Relaxed surfaces of RhN28C14Mg13 (P-3m1)

Miller indices refer to the conventional cell with roughly a = 3.2 Å, c = 65.9 Å. A slab's termination, or an adsorbate's site, needn't be the most stable one. Unless it was free, the lattice is the bulk crystal's, which may come from another functional.

A (0001) slab (14 C, 13 Mg, 28 N and 1 Rh atoms, net moment 0.9 μB), relaxed in PBEsol with the first 48 atoms held:
56
Lattice="3.2574 0 0 -1.6287 2.821 0 0 0 79.0303" pbc="T T F"
N 0 1.881 11.746
Mg 1.629 0.94 12.884
N 0 0 14.011
C 0 0 15.241
N 0 0 16.47
Mg 0 1.881 17.6
N 1.629 0.94 18.729
C 1.629 0.94 19.958
N 1.629 0.94 21.187
Mg 0 0 22.317
N 0 1.881 23.446
C 0 1.881 24.675
N 0 1.881 25.904
Mg 1.629 0.94 27.034
N 0 0 28.163
C 0 0 29.392
N 0 0 30.622
Mg 0 1.881 31.751
N 1.629 0.94 32.88
C 1.629 0.94 34.11
N 1.629 0.94 35.339
Mg 0 0 36.469
N 0 1.881 37.598
C 0 1.881 38.828
N 0 1.881 40.057
Mg 0 0 41.187
N 1.629 0.94 42.317
C 1.629 0.94 43.546
N 1.629 0.94 44.776
Mg 0 0 45.905
N 0 1.881 47.035
C 0 1.881 48.264
N 0 1.881 49.493
Mg 1.629 0.94 50.623
N 0 0 51.752
C 0 0 52.981
N 0 0 54.211
Mg 0 1.881 55.34
N 1.629 0.94 56.469
C 1.629 0.94 57.699
N 1.629 0.94 58.928
Mg 0 0 60.057
N 0 1.881 61.187
C 0 1.881 62.416
N 0 1.881 63.645
Mg 1.629 0.94 64.774
N 0 0 65.904
C 0 0 67.133
N 1.629 0.94 7.367
Rh 0 0 8.095
N 0 1.881 9.284
C 0 1.881 10.515
N 0 0 68.362
Mg 0 1.881 69.489
N 1.629 0.94 70.592
C 1.629 0.94 71.787
